Relaxed structures: C2/m CuAl(11-2) on Pnma P2O5(100)

2 cells of CuAl(11-2) on 3 of P2O5(100), with [132] along [011]; the film is strained by +1.2% and −4.4% in the plane and +1.5% along its normal. The learned potential PET-MAD placed the film on the substrate, for up to three pairs of terminations. DFT then relaxed up to 6 Å on each side of the interface, with the rest of the substrate held and the rest of the film rigid, and the same atoms of each slab alone.

The interface (50 Al, 50 Cu, 120 O and 48 P atoms), relaxed in r2SCAN+rVV10:
268
Lattice="4.8876 7.0947 0 -9.7751 7.0947 0 0 0 46.08" pbc="T T F"
O -6.124 6.561 6.88
O -1.236 6.561 6.88
O 3.651 6.561 6.88
P -6.109 5.934 8.173
P -1.222 5.934 8.173
P 3.666 5.934 8.173
O -4.882 4.971 8.455
O -2.437 4.96 8.472
O 0.006 4.971 8.455
O 2.451 4.96 8.472
O -4.882 12.065 8.455
O -2.437 12.054 8.472
O -1.222 2.228 8.58
O -6.11 9.322 8.58
O -1.222 9.322 8.58
P -3.665 4.912 9.463
P 1.223 4.912 9.463
O -6.108 6.874 9.457
O -1.22 6.874 9.457
O 3.667 6.874 9.457
P -3.665 12.006 9.463
P -1.223 1.339 9.716
P -6.11 8.434 9.716
P -1.223 8.434 9.716
O -3.67 3.374 9.814
O 1.217 3.374 9.814
O -3.67 10.468 9.814
O -3.668 5.878 10.537
O 1.219 5.878 10.537
O -3.668 12.973 10.537
O 0.008 1.429 10.706
O -7.342 8.523 10.705
O -4.88 8.523 10.706
O -2.454 8.523 10.705
O 0.008 8.523 10.706
O 2.433 8.523 10.705
P 1.22 2.371 11.024
P -3.667 9.466 11.024
P 1.22 9.466 11.024
O -1.222 4.155 11.374
O -6.11 11.25 11.374
O -1.222 11.25 11.374
O -3.667 2.894 12.381
O 1.221 2.894 12.381
O -3.667 9.989 12.381
P -6.109 4.648 12.743
P -1.221 4.648 12.743
P -6.109 11.743 12.743
O -7.324 5.58 13.091
O -4.895 5.58 13.091
O -2.436 5.58 13.091
O -0.007 5.58 13.091
O 2.451 5.58 13.091
O -4.895 12.675 13.091
O -1.222 1.127 13.174
O -6.109 8.222 13.174
O -1.222 8.222 13.174
O -1.222 3.616 13.922
O -6.109 10.711 13.922
O -1.222 10.711 13.922
P -3.666 5.626 14.071
P 1.222 5.626 14.071
P -3.666 12.721 14.071
P -1.222 2.079 14.255
P -6.109 9.174 14.255
P -1.222 9.174 14.255
O -8.553 7.163 14.404
O -3.666 7.163 14.404
O 1.222 7.163 14.404
O -2.451 2.033 15.235
O 0.007 2.033 15.235
O -3.666 4.675 15.152
O 1.222 4.675 15.152
O -7.338 9.127 15.235
O -4.88 9.127 15.235
O -2.451 9.127 15.235
O 0.007 9.127 15.235
O -3.666 11.77 15.152
P -8.553 8.202 15.576
P -3.666 8.202 15.576
P 1.222 8.202 15.576
O -6.109 6.475 15.904
O -1.222 6.475 15.904
O 3.666 6.475 15.904
O -8.553 7.714 16.945
O -3.666 7.714 16.945
O 1.222 7.714 16.945
P -6.109 5.988 17.273
P -1.222 5.988 17.273
P 3.666 5.988 17.273
O -4.895 5.062 17.614
O -2.437 5.062 17.614
O -0.007 5.062 17.614
O 2.451 5.062 17.614
O -4.895 12.157 17.614
O -2.436 12.157 17.614
O -1.222 2.42 17.697
O -6.109 9.515 17.697
O -1.222 9.515 17.697
O -6.109 7.026 18.445
O -1.222 7.026 18.445
O 3.666 7.026 18.445
P -3.666 5.016 18.594
P 1.222 5.016 18.594
P -3.666 12.111 18.594
P -1.222 1.468 18.778
P -6.109 8.563 18.778
P -1.222 8.563 18.778
O -3.666 3.479 18.927
O 1.222 3.479 18.927
O -3.666 10.574 18.927
O -3.666 5.967 19.675
O 1.222 5.967 19.675
O -3.666 13.062 19.675
O 0.007 1.515 19.758
O -7.338 8.61 19.758
O -4.88 8.61 19.758
O -2.451 8.61 19.758
O 0.007 8.61 19.758
O 2.437 8.61 19.758
P 1.223 2.447 20.105
P -3.667 9.541 20.105
P 1.221 9.542 20.113
O -6.078 11.391 20.334
O -1.266 4.124 20.525
O -1.254 11.231 20.508
O -3.682 2.924 21.488
O 1.242 2.96 21.465
O -3.691 10.045 21.469
P -6.09 11.917 21.692
P -6.17 4.667 21.863
P -1.233 4.685 21.868
O 2.449 5.733 22.004
O -7.33 5.688 22.136
O -0.033 5.671 22.087
O -4.898 12.871 22.054
O -4.917 5.551 22.202
O -2.456 5.614 22.212
O -6.099 8.351 22.219
O -1.368 8.288 22.348
O -1.161 1.248 22.361
O -6.06 10.897 22.876
P 1.238 5.819 23.016
O -1.137 3.724 23.12
O -1.423 10.779 23.089
P -3.699 12.907 23.09
P -3.696 5.678 23.195
O 1.207 7.4 23.192
P -6.112 9.374 23.239
O -3.749 7.25 23.439
O -8.54 7.373 23.35
P -1.338 9.24 23.436
P -1.188 2.18 23.466
O 1.296 4.965 24.177
O -7.395 9.421 24.156
O -3.768 12.017 24.224
O -3.671 4.806 24.343
O -4.902 9.313 24.259
O -0.025 9.267 24.306
O -2.47 2.131 24.39
O -0.02 2.041 24.546
P 1.17 8.264 24.525
O -2.473 9.059 24.548
P -8.432 8.328 24.611
P -3.825 8.242 24.671
O 1.094 7.473 25.729
O -8.039 7.657 25.836
O -4.132 7.599 25.936
Cu -2.838 11.587 27.418
Cu 2.069 7.951 27.524
Cu -5.371 4.461 27.805
Al -4.476 6.893 27.858
Cu -0.516 0.868 27.981
Al -7.94 8.062 27.985
Al 0.353 3.21 28.139
Al 3.091 5.806 28.073
Al -1.885 9.476 28.075
Al -3.088 4.602 28.225
Cu -7.026 10.431 28.305
Cu -2.075 6.939 28.399
Cu 0.563 9.482 28.649
Al -4.599 10.518 28.66
Cu -4.262 13.043 28.71
Al 0.341 6.963 28.833
Al -6.701 5.949 29.145
Al -1.905 2.35 29.23
Cu -5.925 8.401 29.182
Cu -1.018 4.879 29.264
Cu 1.371 4.898 29.723
Cu -3.549 8.46 29.67
Al -5.23 3.919 30.327
Cu -1.195 8.458 30.325
Cu -6.06 11.975 30.343
Al -0.294 0.366 30.409
Al -2.605 6.391 30.745
Al -7.476 9.888 30.696
Cu -2.782 3.893 30.896
Cu -7.628 7.404 30.909
Al -3.828 12.154 31.003
Al 1.007 8.664 31.059
Cu -0.061 6.312 31.232
Cu -4.95 9.856 31.183
Al -0.231 3.795 31.344
Al -5.113 7.364 31.33
Al 2.401 6.322 31.727
Al -2.496 9.852 31.742
Cu -1.667 1.752 31.808
Cu -6.535 5.294 31.805
Cu 0.727 1.783 32.35
Cu -4.167 5.335 32.354
Cu -1.788 5.332 32.892
Al -0.953 7.865 32.925
Cu -6.675 8.879 32.892
Al -5.841 11.413 32.925
Al -3.237 3.268 33.312
Al -8.124 6.816 33.312
Cu 1.521 7.848 33.461
Cu -3.367 11.396 33.461
Al 0.401 5.521 33.621
Al -4.487 9.069 33.621
Cu -0.723 3.192 33.779
Cu -5.61 6.74 33.779
Al -0.852 0.678 33.93
Al -5.74 4.226 33.93
Al 1.753 3.175 34.318
Al -3.135 6.723 34.318
Cu 2.596 5.718 34.353
Cu -2.292 9.265 34.353
Cu 0.08 9.255 34.877
Cu -4.808 12.803 34.877
Cu -2.417 2.174 35.395
Cu -7.304 5.721 35.395
Al -1.611 4.717 35.485
Al -6.498 8.264 35.485
Al 1.026 7.23 35.893
Al -3.862 10.777 35.893
Cu 0.861 4.699 35.974
Cu -4.026 8.246 35.974
Al -0.237 2.388 36.183
Al -5.125 5.935 36.183
Cu 3.547 7.155 36.326
Cu -1.341 10.702 36.326
Al -1.482 8.197 36.494
Al -6.37 11.745 36.494
Al -3.79 3.564 36.807
Al -8.678 7.111 36.807
Cu -2.921 6.14 36.872
Cu -7.809 9.687 36.872
Cu -0.566 6.064 37.491
Cu -5.454 9.611 37.491
Cu 1.814 6.093 37.935
Cu -3.073 9.64 37.935
Al -2.137 1.672 38.017
Al -7.025 5.219 38.017
Al 0.416 4.021 38.464
Al -4.471 7.569 38.464
Cu 0.237 1.546 38.558
Cu -4.65 5.093 38.558
Cu -2.015 7.586 38.842
Cu -6.903 11.133 38.842
Al -2.171 4.942 38.962
Al 3.86 6.464 38.96
Al 0.433 7.794 38.991
Al -7.059 8.489 38.962
Al -1.028 10.011 38.96
Al -4.454 11.342 38.991
Cu -3.595 3.003 39.29
Cu -8.483 6.55 39.29

The strained slab of C2/m CuAl(11-2) alone (50 Al and 50 Cu atoms), relaxed in r2SCAN+rVV10:
100
Lattice="4.8876 7.0947 0 -9.7751 7.0947 0 0 0 25.6" pbc="T T F"
Cu 2.01 7.995 6.865
Cu -2.877 11.541 6.866
Cu -0.542 0.874 7.295
Cu -5.429 4.421 7.296
Al 2.97 5.857 7.436
Al -1.916 9.403 7.436
Al 0.312 3.241 7.503
Al -4.574 6.787 7.504
Al -3.118 4.537 7.598
Al -8.007 8.085 7.599
Cu -2.171 6.904 7.759
Cu -7.059 10.452 7.759
Al 0.261 6.943 8.101
Cu 0.528 9.459 8.057
Al -4.627 10.489 8.1
Cu -4.36 13.005 8.055
Al -1.921 2.338 8.623
Al -6.809 5.886 8.623
Cu -1.071 4.873 8.662
Cu -5.958 8.421 8.662
Cu 1.315 4.912 9.121
Cu -3.572 8.459 9.121
Cu -1.228 8.431 9.715
Cu -6.116 11.978 9.715
Al -0.355 0.348 9.768
Al -5.244 3.895 9.769
Al -2.652 6.356 10.129
Al -7.54 9.904 10.129
Cu -2.807 3.862 10.313
Cu -7.694 7.41 10.313
Al 0.988 8.611 10.419
Al -3.9 12.158 10.418
Cu -0.105 6.304 10.608
Cu -4.993 9.852 10.607
Al -0.271 3.785 10.747
Al -5.159 7.333 10.747
Al 2.361 6.293 11.142
Al -2.527 9.84 11.142
Cu -1.703 1.727 11.208
Cu -6.591 5.275 11.208
Cu 0.677 1.765 11.764
Cu -4.21 5.312 11.764
Cu -1.835 5.31 12.291
Al -1 7.843 12.324
Cu -6.722 8.857 12.291
Al -5.888 11.391 12.324
Al -3.284 3.246 12.712
Al -8.172 6.794 12.712
Cu 1.474 7.826 12.861
Cu -3.414 11.374 12.861
Al 0.354 5.499 13.02
Al -4.534 9.047 13.02
Cu -0.77 3.171 13.178
Cu -5.657 6.718 13.178
Al -0.899 0.656 13.329
Al -5.787 4.204 13.329
Al 1.706 3.153 13.717
Al -3.182 6.701 13.717
Cu 2.549 5.696 13.752
Cu -2.339 9.243 13.752
Cu 0.032 9.233 14.276
Cu -4.855 12.781 14.276
Cu -2.464 2.152 14.795
Cu -7.351 5.699 14.795
Al -1.658 4.695 14.884
Al -6.545 8.242 14.884
Al 0.979 7.208 15.293
Al -3.909 10.755 15.293
Cu 0.814 4.677 15.373
Cu -4.073 8.224 15.373
Al -0.284 2.365 15.582
Al -5.172 5.913 15.582
Cu 3.499 7.133 15.726
Cu -1.388 10.68 15.726
Al -1.529 8.175 15.893
Al -6.417 11.723 15.893
Al -3.837 3.542 16.207
Al -8.725 7.089 16.207
Cu -2.968 6.118 16.271
Cu -7.856 9.665 16.271
Cu -0.614 6.042 16.89
Cu -5.501 9.589 16.89
Cu 1.767 6.07 17.334
Cu -3.121 9.618 17.334
Al -2.184 1.65 17.416
Al -7.072 5.197 17.416
Al 0.369 3.999 17.863
Al -4.518 7.547 17.863
Cu 0.19 1.524 17.957
Cu -4.697 5.071 17.957
Cu -2.062 7.564 18.241
Cu -6.95 11.111 18.241
Al -2.218 4.92 18.361
Al 3.813 6.442 18.359
Al 0.386 7.772 18.391
Al -7.106 8.467 18.361
Al -1.075 9.989 18.359
Al -4.501 11.32 18.391
Cu -3.642 2.981 18.689
Cu -8.53 6.528 18.689

The interface (50 Al, 50 Cu, 120 O and 48 P atoms), relaxed in r2SCAN+rVV10:
268
Lattice="4.8876 7.0947 0 -9.7751 7.0947 0 0 0 46.08" pbc="T T F"
O -6.124 6.561 6.843
O -1.236 6.561 6.843
O 3.651 6.561 6.843
P -6.109 5.934 8.136
P -1.222 5.934 8.136
P 3.666 5.934 8.136
O -4.882 4.971 8.418
O -2.437 4.96 8.435
O 0.006 4.971 8.418
O 2.451 4.96 8.435
O -4.882 12.065 8.418
O -2.437 12.054 8.435
O -1.222 2.228 8.543
O -6.11 9.322 8.543
O -1.222 9.322 8.543
P -3.665 4.912 9.426
P 1.223 4.912 9.426
O -6.108 6.874 9.421
O -1.22 6.874 9.421
O 3.667 6.874 9.421
P -3.665 12.006 9.426
P -1.223 1.339 9.679
P -6.11 8.434 9.679
P -1.223 8.434 9.679
O -3.67 3.374 9.777
O 1.217 3.374 9.777
O -3.67 10.468 9.777
O -3.668 5.878 10.5
O 1.219 5.878 10.5
O -3.668 12.973 10.5
O 0.008 1.429 10.669
O -7.342 8.523 10.668
O -4.88 8.523 10.669
O -2.454 8.523 10.668
O 0.008 8.523 10.669
O 2.433 8.523 10.668
P 1.22 2.371 10.987
P -3.667 9.466 10.987
P 1.22 9.466 10.987
O -1.222 4.155 11.338
O -6.11 11.25 11.338
O -1.222 11.25 11.338
O -3.667 2.894 12.344
O 1.221 2.894 12.344
O -3.667 9.989 12.344
P -6.109 4.648 12.706
P -1.221 4.648 12.706
P -6.109 11.743 12.706
O -1.222 1.127 13.137
O -7.324 5.58 13.054
O -4.895 5.58 13.054
O -2.436 5.58 13.054
O -0.007 5.58 13.054
O 2.451 5.58 13.054
O -6.109 8.222 13.137
O -1.222 8.222 13.137
O -4.895 12.675 13.054
O -1.222 3.616 13.885
O -6.109 10.711 13.885
O -1.222 10.711 13.885
P -3.666 5.626 14.034
P 1.222 5.626 14.034
P -3.666 12.721 14.034
P -1.222 2.079 14.218
P -6.109 9.174 14.218
P -1.222 9.174 14.218
O -8.553 7.163 14.367
O -3.666 7.163 14.367
O 1.222 7.163 14.367
O -3.666 4.675 15.115
O 1.222 4.675 15.115
O -3.666 11.77 15.115
O -2.451 2.033 15.198
O 0.007 2.033 15.198
O -7.338 9.127 15.198
O -4.88 9.127 15.198
O -2.451 9.127 15.198
O 0.007 9.127 15.198
P -8.553 8.202 15.539
P -3.666 8.202 15.539
P 1.222 8.202 15.539
O -6.109 6.475 15.867
O -1.222 6.475 15.867
O 3.666 6.475 15.867
O -8.553 7.714 16.908
O -3.666 7.714 16.908
O 1.222 7.714 16.908
P -6.109 5.988 17.236
P -1.222 5.988 17.236
P 3.666 5.988 17.236
O -4.895 5.062 17.577
O -2.437 5.062 17.577
O -0.007 5.062 17.577
O 2.451 5.062 17.577
O -4.895 12.157 17.577
O -2.436 12.157 17.577
O -1.222 2.42 17.66
O -6.109 9.515 17.66
O -1.222 9.515 17.66
O -6.109 7.026 18.408
O -1.222 7.026 18.408
O 3.666 7.026 18.408
P -3.666 5.016 18.557
P 1.222 5.016 18.557
P -3.666 12.111 18.557
P -1.222 1.468 18.741
P -6.109 8.563 18.741
P -1.222 8.563 18.741
O -3.666 3.479 18.89
O 1.222 3.479 18.89
O -3.666 10.574 18.89
O -3.666 5.967 19.638
O 1.222 5.967 19.638
O -3.666 13.062 19.638
O 0.007 1.515 19.721
O -7.338 8.61 19.721
O -4.88 8.61 19.721
O -2.451 8.61 19.721
O 0.007 8.61 19.721
O 2.437 8.61 19.721
P 1.221 2.446 20.068
P -3.666 9.541 20.075
P 1.222 9.541 20.067
O -1.213 4.328 20.278
O -1.204 11.235 20.434
O -6.153 11.16 20.503
O 1.187 2.947 21.433
O -3.646 2.956 21.429
O -3.662 10.024 21.447
P -1.23 4.841 21.64
P -6.085 4.699 21.779
P -6.163 11.709 21.852
O -4.912 5.704 22.05
O -2.439 5.775 21.974
O -0.009 5.754 22.017
O -1.267 1.251 22.139
O -7.337 5.6 22.074
O 2.446 5.633 22.12
O -4.921 12.625 22.132
O -6.175 8.284 22.34
O -1.163 8.338 22.296
O -1.262 3.802 22.806
P -3.648 5.817 23
O -1.121 10.828 23.024
P 1.182 5.782 23.056
O -6.253 10.753 23.107
P -3.667 12.793 23.074
P -1.235 2.279 23.153
O -8.591 7.284 23.23
O -3.672 7.379 23.25
O 1.248 7.352 23.3
P -1.192 9.292 23.382
P -6.172 9.206 23.453
O 0.061 2.284 24.052
O -3.596 4.907 24.117
O -2.44 2.251 24.179
O 1.095 4.916 24.204
O -2.463 9.281 24.307
O -3.616 11.968 24.256
O -4.906 9.201 24.389
O -0.003 9.156 24.447
P -8.737 8.229 24.491
P 1.325 8.314 24.546
O -7.359 9.007 24.517
P -3.644 8.253 24.585
O -9.254 7.513 25.646
O -3.561 7.521 25.819
O 1.6 7.611 25.794
Cu -2.139 3.467 27.576
Al -9.327 6.978 27.627
Cu -6.935 7.082 27.692
Al 1.852 8.184 27.706
Al -0.675 5.436 27.842
Al -4.457 3.365 27.892
Al -5.666 9.175 27.87
Al -2.946 11.862 27.879
Cu -5.388 11.693 27.976
Cu -0.637 8.041 28.088
Cu -3.149 5.55 28.321
Al 1.935 4.48 28.372
Cu -8.095 9.097 28.376
Al -3.122 8.014 28.49
Al -0.703 2.061 28.808
Al -5.504 5.673 28.878
Cu 3.331 6.62 28.875
Cu -1.627 10.103 28.922
Cu 0.934 6.547 29.351
Cu -3.984 10.13 29.39
Al -2.258 4.019 30.042
Cu -1.426 6.586 30.011
Al -7.156 7.586 30.102
Cu -6.318 10.182 30.06
Al 0.003 8.64 30.393
Al -4.894 12.237 30.363
Cu -4.721 4.032 30.546
Cu 0.167 0.528 30.56
Al 1.233 2.863 30.687
Al -3.613 6.356 30.743
Cu 2.348 5.186 30.886
Cu -2.538 8.717 30.905
Al 2.529 7.673 30.99
Al -2.366 11.232 31.001
Al -0.107 5.174 31.408
Al -4.991 8.713 31.41
Cu -0.942 2.631 31.481
Cu -5.816 6.167 31.493
Cu -3.319 2.592 32.017
Cu -8.209 6.148 32.019
Cu 4.084 6.15 32.551
Al -1.622 7.175 32.588
Cu -0.803 9.699 32.553
Al -6.516 10.724 32.582
Al 0.632 1.112 32.994
Al -4.255 4.66 32.994
Cu 0.762 3.627 33.143
Cu -4.126 7.175 33.143
Al 1.882 5.954 33.303
Al -3.005 9.502 33.303
Cu 3.006 8.283 33.461
Cu -1.882 11.83 33.461
Al -1.753 3.703 33.611
Al -6.64 7.25 33.611
Cu -0.307 5.764 34.034
Al 0.53 8.3 34
Cu -5.194 9.312 34.034
Al -4.357 11.848 34
Cu -2.683 5.766 34.553
Cu -7.571 9.313 34.553
Cu -0.185 2.201 35.081
Cu -5.072 5.748 35.081
Al 3.893 6.748 35.158
Al -0.995 10.296 35.158
Al 1.265 4.256 35.558
Al -3.623 7.803 35.558
Cu 1.422 6.785 35.674
Cu -3.466 10.333 35.674
Al -2.363 1.98 35.87
Al -7.251 5.528 35.87
Cu -1.272 4.328 35.991
Cu -6.159 7.875 35.991
Al -1.121 6.838 36.161
Al -6.009 10.385 36.161
Al -3.714 4.351 36.498
Al -8.602 7.899 36.498
Cu 0.317 8.903 36.583
Cu -4.57 12.45 36.583
Cu 2.847 5.405 37.157
Cu -2.041 8.953 37.157
Al -0.362 2.817 37.642
Cu 0.46 5.36 37.618
Al -5.249 6.364 37.642
Cu -4.427 8.907 37.618
Cu -2.82 2.854 38.204
Cu -7.708 6.401 38.204
Al 1.781 7.415 38.196
Al -3.106 10.963 38.196
Cu -0.638 7.398 38.527
Cu -5.526 10.946 38.527
Al -1.608 5.019 38.615
Al -6.495 8.566 38.615
Al 1.863 3.723 38.75
Al -3.024 7.27 38.75
Al -0.392 9.904 38.813
Al -5.28 13.451 38.813
Cu -3.906 4.912 38.991
Cu -8.794 8.46 38.991
Cu -1.354 1.391 39.402
Cu -6.242 4.938 39.402

The strained slab of C2/m CuAl(11-2) alone (50 Al and 50 Cu atoms), relaxed in r2SCAN+rVV10:
100
Lattice="4.8876 7.0947 0 -9.7751 7.0947 0 0 0 25.6" pbc="T T F"
Cu -2.144 3.501 6.899
Cu -7.031 7.049 6.899
Al -4.491 3.402 7.114
Al -0.718 5.508 7.149
Al -9.379 6.949 7.113
Al -5.607 9.057 7.148
Al 1.881 8.265 7.167
Al -3.005 11.813 7.168
Cu -0.581 8.084 7.324
Cu -5.467 11.632 7.324
Cu -3.191 5.576 7.594
Cu -8.079 9.123 7.594
Al 1.831 4.493 7.704
Al -3.059 8.04 7.705
Al -0.67 2.135 8.134
Al -5.556 5.685 8.133
Cu 3.264 6.574 8.225
Cu -1.624 10.12 8.225
Cu 0.888 6.565 8.698
Cu -4 10.113 8.698
Al -2.313 4.029 9.338
Cu -1.456 6.63 9.308
Al -7.2 7.577 9.338
Cu -6.344 10.177 9.309
Al -0.019 8.684 9.668
Al -4.907 12.232 9.668
Cu 0.133 0.527 9.844
Cu -4.755 4.075 9.843
Al 1.231 2.846 9.993
Al -3.656 6.393 9.994
Cu 2.315 5.182 10.197
Cu -2.572 8.729 10.197
Al 2.498 7.703 10.295
Al -2.389 11.25 10.295
Al -0.149 5.179 10.693
Al -5.037 8.726 10.692
Cu -0.964 2.657 10.77
Cu -5.851 6.204 10.77
Cu -3.347 2.623 11.317
Cu -8.234 6.17 11.317
Cu 4.058 6.175 11.834
Cu -0.83 9.723 11.834
Al -1.649 7.194 11.874
Al -6.537 10.741 11.873
Al 0.605 1.141 12.278
Al -4.282 4.688 12.278
Cu 0.735 3.655 12.428
Cu -4.153 7.203 12.428
Al 1.855 5.982 12.587
Al -3.032 9.53 12.587
Cu 2.979 8.311 12.745
Cu -1.909 11.859 12.745
Al -1.78 3.731 12.896
Al -6.667 7.278 12.896
Cu -0.334 5.793 13.319
Al 0.503 8.328 13.284
Cu -5.221 9.34 13.319
Al -4.384 11.876 13.284
Cu -2.71 5.794 13.838
Cu -7.597 9.341 13.838
Cu -0.211 2.229 14.366
Cu -5.099 5.777 14.366
Al 3.866 6.777 14.443
Al -1.022 10.324 14.443
Al 1.238 4.284 14.842
Al -3.65 7.831 14.842
Cu 1.395 6.813 14.959
Cu -3.493 10.361 14.959
Al -2.39 2.009 15.154
Al -7.278 5.556 15.154
Cu -1.299 4.356 15.275
Cu -6.186 7.904 15.275
Al -1.148 6.866 15.446
Al -6.036 10.413 15.446
Al -3.741 4.379 15.783
Al -8.629 7.927 15.783
Cu 0.29 8.931 15.867
Cu -4.597 12.478 15.867
Cu 2.82 5.433 16.442
Cu -2.068 8.981 16.442
Al -0.389 2.845 16.927
Cu 0.433 5.388 16.902
Al -5.276 6.393 16.927
Cu -4.455 8.935 16.902
Cu -2.847 2.882 17.488
Cu -7.735 6.429 17.488
Al 1.754 7.443 17.481
Al -3.133 10.991 17.481
Cu -0.665 7.426 17.812
Cu -5.553 10.974 17.812
Al -1.635 5.047 17.9
Al -6.522 8.594 17.9
Al 1.836 3.751 18.034
Al -3.051 7.299 18.034
Al -0.419 9.932 18.098
Al -5.307 13.479 18.098
Cu 0.955 1.393 18.276
Cu -3.933 4.94 18.276
Cu -1.381 1.419 18.686
Cu -6.269 4.966 18.686
